Relaxed structures from a DFT study of these cases:
- bulk polar (Pca21) Hf0.5Zr0.5O2; ordered alloy, stress-free
- bulk fluorite-type CoSi2; stress-free
- a shorted capacitor of polar (Pca21) Hf0.5Zr0.5O2 (001) between Co-ended CoSi2(001) electrodes; 8 cation planes thick, ordered alloy, fluorite-type CoSi2 strained to fit the film, abrupt single-domain model

They can include metastable forms, forms that only their symmetry keeps from distorting, and reference structures, such as a clean host or a free molecule. Many lattices were held, and may come from another functional. Learned potentials proposed many of the starting structures, and made any amorphous part.

A periodic stack of film and electrode (8 Co, 8 Hf, 32 O, 12 Si and 8 Zr atoms), relaxed in r2SCAN+rVV10 with its third lattice vector free:
68
Lattice="0.0015 5.0351 0 -5.2453 0 0 2.647 2.4281 29.8875" pbc="T T T"
Hf -0.189 4.893 0.017
O -1.945 0.933 0.553
O -4.58 1.628 0.572
O -1.257 3.583 1.245
O -3.9 4.014 1.243
Hf 0.162 2.62 2.512
Zr -2.461 4.993 2.526
O -0.672 0.893 3.123
O -3.306 1.692 3.104
O -1.37 3.58 3.749
O -4.017 4.018 3.75
Hf -0.179 4.951 5.041
Zr -2.804 2.63 5.053
O -1.967 0.868 5.609
O -4.596 1.665 5.639
O -1.249 3.577 6.279
O -3.896 4.016 6.278
Hf 0.163 2.639 7.561
Zr -2.458 4.972 7.573
O -3.291 1.699 8.124
O -0.664 0.889 8.151
O -1.364 3.577 8.802
O -4.011 4.021 8.802
Zr -2.806 2.625 10.091
Hf -0.182 4.957 10.079
O 0.631 1.687 10.644
O -1.984 5.884 10.621
O -1.258 3.571 11.327
O -3.904 4.027 11.326
Hf 0.171 2.634 12.584
Zr -2.451 4.974 12.603
O -3.243 1.751 13.06
O -0.615 5.869 13.09
O -1.336 3.548 13.85
O -3.989 4.036 13.851
Zr -2.816 2.606 15.064
Hf -0.205 4.968 15.065
O 0.511 1.821 15.383
O -2.111 5.74 15.357
O -1.318 3.521 16.387
O 1.282 4.066 16.382
O -3.102 1.909 17.406
Hf 0.172 2.543 17.393
Zr -2.462 5.027 17.448
O -0.487 5.682 17.427
Co -2.794 2.505 19.178
Co -0.128 5.007 19.177
Si -1.459 3.75 20.501
Si 1.163 3.756 20.516
Si -1.474 6.269 20.517
Si 1.159 6.267 20.556
Co -0.157 2.479 21.932
Co -2.759 5.021 21.939
Si -1.462 3.748 23.302
Si 1.163 3.751 23.27
Si -1.46 6.271 23.33
Si 1.16 6.265 23.326
Co -2.786 2.556 24.74
Co -0.143 4.941 24.741
Si -1.47 6.261 25.939
Si 1.156 6.27 25.945
Si 1.152 3.744 26.287
Si -1.468 3.752 26.268
Co -0.172 2.275 27.48
Co -2.787 5.219 27.479
O 1.122 6.223 28.62
O -1.511 6.305 28.616
Zr -0.164 5.128 29.875
